Relaxed structures: YMnRuC2

In YMnRuC2, one Ru atom in 5 was replaced by Fe, Co or Mo. All runs used one cell of 25 atoms, in which the atoms and the lattice relaxed.

YMnRuC2 (I-4m2), spin-polarized, relaxed in PBEsol:
{"group": "I-4m2", "cell": {"a": 3.624, "c": 9.471}, "sites": [["C", "4e", 0, 0, 0.339], ["Mn", "2c", 0, 0.5, 0.25], ["Ru", "2d", 0, 0.5, 0.75], ["Y", "2a", 0, 0, 0]]}

YMnRuC2 (I-4m2), spin-polarized, relaxed in r2SCAN (doubtful):
{"group": "I-4m2", "cell": {"a": 3.529, "c": 10.25}, "sites": [["C", "4e", 0, 0, 0.3561], ["Mn", "2c", 0, 0.5, 0.25], ["Ru", "2d", 0, 0.5, 0.75], ["Y", "2a", 0, 0, 0]]}

YMnRuC2 (I-4m2), spin-polarized, relaxed in HSE06 (doubtful):
{"group": "I-4m2", "cell": {"a": 3.528, "c": 10.258}, "sites": [["C", "4e", 0, 0, 0.3574], ["Mn", "2c", 0, 0.5, 0.25], ["Ru", "2d", 0, 0.5, 0.75], ["Y", "2a", 0, 0, 0]]}

YMnRuC2 (I-4m2), spin-polarized, relaxed in HSE12s (doubtful):
{"group": "I-4m2", "cell": {"a": 3.527, "c": 10.318}, "sites": [["C", "4e", 0, 0, 0.3593], ["Mn", "2c", 0, 0.5, 0.25], ["Ru", "2d", 0, 0.5, 0.75], ["Y", "2a", 0, 0, 0]]}

Fe substituting for Ru in YMnRuC2 (I-4m2), 1 in 5, spin-polarized, relaxed in PBEsol:
{"group": "I-4", "cell": {"a": 8.017, "c": 9.485}, "sites": [["C", "4e", 0, 0, 0.339], ["C", "8g", 0.0956, 0.6902, 0.1656], ["C", "8g", 0.1012, 0.7007, 0.8448], ["Fe", "2c", 0, 0.5, 0.25], ["Mn", "2d", 0, 0.5, 0.75], ["Mn", "8g", 0.0986, 0.2043, 0.2489], ["Ru", "8g", 0.1002, 0.2005, 0.752], ["Y", "2a", 0, 0, 0], ["Y", "8g", 0.0945, 0.698, 0.497]]}

Co substituting for Ru in YMnRuC2 (I-4m2), 1 in 5, spin-polarized, relaxed in PBEsol:
{"group": "I-4", "cell": {"a": 7.985, "c": 9.531}, "sites": [["C", "4e", 0, 0, 0.3412], ["C", "8g", 0.097, 0.6924, 0.1634], ["C", "8g", 0.1025, 0.7027, 0.8468], ["Co", "2c", 0, 0.5, 0.25], ["Mn", "2d", 0, 0.5, 0.75], ["Mn", "8g", 0.0978, 0.206, 0.2486], ["Ru", "8g", 0.0993, 0.2009, 0.7516], ["Y", "2a", 0, 0, 0], ["Y", "8g", 0.0944, 0.6975, 0.4966]]}

Co substituting for Ru in YMnRuC2 (I-4m2), 1 in 5, spin-polarized, relaxed in r2SCAN (doubtful):
{"group": "I-4", "cell": {"a": 7.818, "c": 10.233}, "sites": [["C", "4e", 0, 0, 0.355], ["C", "8g", 0.0944, 0.6919, 0.1485], ["C", "8g", 0.1048, 0.6986, 0.8578], ["Co", "2c", 0, 0.5, 0.25], ["Mn", "2d", 0, 0.5, 0.75], ["Mn", "8g", 0.1002, 0.2091, 0.2497], ["Ru", "8g", 0.0956, 0.1974, 0.7537], ["Y", "2a", 0, 0, 0], ["Y", "8g", 0.0935, 0.698, 0.4972]]}

Mo substituting for Ru in YMnRuC2 (I-4m2), 1 in 5, spin-polarized, relaxed in PBEsol:
{"group": "I-4", "cell": {"a": 8.088, "c": 9.603}, "sites": [["C", "4e", 0, 0, 0.3408], ["C", "8g", 0.0984, 0.6987, 0.8373], ["C", "8g", 0.0994, 0.7003, 0.1545], ["Mn", "2d", 0, 0.5, 0.75], ["Mn", "8g", 0.1011, 0.1976, 0.2514], ["Mo", "2c", 0, 0.5, 0.25], ["Ru", "8g", 0.102, 0.1984, 0.7507], ["Y", "2a", 0, 0, 0], ["Y", "8g", 0.1028, 0.7026, 0.5036]]}

Mo substituting for Ru in YMnRuC2 (I-4m2), 1 in 5, spin-polarized, relaxed in r2SCAN (doubtful):
{"group": "I-4", "cell": {"a": 7.926, "c": 10.28}, "sites": [["C", "4e", 0, 0, 0.3553], ["C", "8g", 0.0969, 0.7016, 0.8528], ["C", "8g", 0.0993, 0.699, 0.1416], ["Mn", "2d", 0, 0.5, 0.75], ["Mn", "8g", 0.0997, 0.1958, 0.2506], ["Mo", "2c", 0, 0.5, 0.25], ["Ru", "8g", 0.1037, 0.2004, 0.7478], ["Y", "2a", 0, 0, 0], ["Y", "8g", 0.1051, 0.7021, 0.503]]}

Mo substituting for Ru in YMnRuC2 (I-4m2), 1 in 5, spin-polarized, relaxed in HSE06 (doubtful):
{"group": "I-4", "cell": {"a": 7.914, "c": 10.31}, "sites": [["C", "4e", 0, 0, 0.3563], ["C", "8g", 0.0962, 0.7026, 0.854], ["C", "8g", 0.1002, 0.6982, 0.1407], ["Mn", "2d", 0, 0.5, 0.75], ["Mn", "8g", 0.0993, 0.1958, 0.2503], ["Mo", "2c", 0, 0.5, 0.25], ["Ru", "8g", 0.1034, 0.2009, 0.7469], ["Y", "2a", 0, 0, 0], ["Y", "8g", 0.1064, 0.7026, 0.5031]]}

Mo substituting for Ru in YMnRuC2 (I-4m2), 1 in 5, spin-polarized, relaxed in HSE12s (doubtful):
{"group": "I-4", "cell": {"a": 7.914, "c": 10.407}, "sites": [["C", "4e", 0, 0, 0.3592], ["C", "8g", 0.0954, 0.7029, 0.8563], ["C", "8g", 0.1004, 0.6982, 0.1398], ["Mn", "2d", 0, 0.5, 0.75], ["Mn", "8g", 0.0993, 0.1958, 0.2502], ["Mo", "2c", 0, 0.5, 0.25], ["Ru", "8g", 0.1031, 0.2011, 0.7458], ["Y", "2a", 0, 0, 0], ["Y", "8g", 0.108, 0.7031, 0.5034]]}
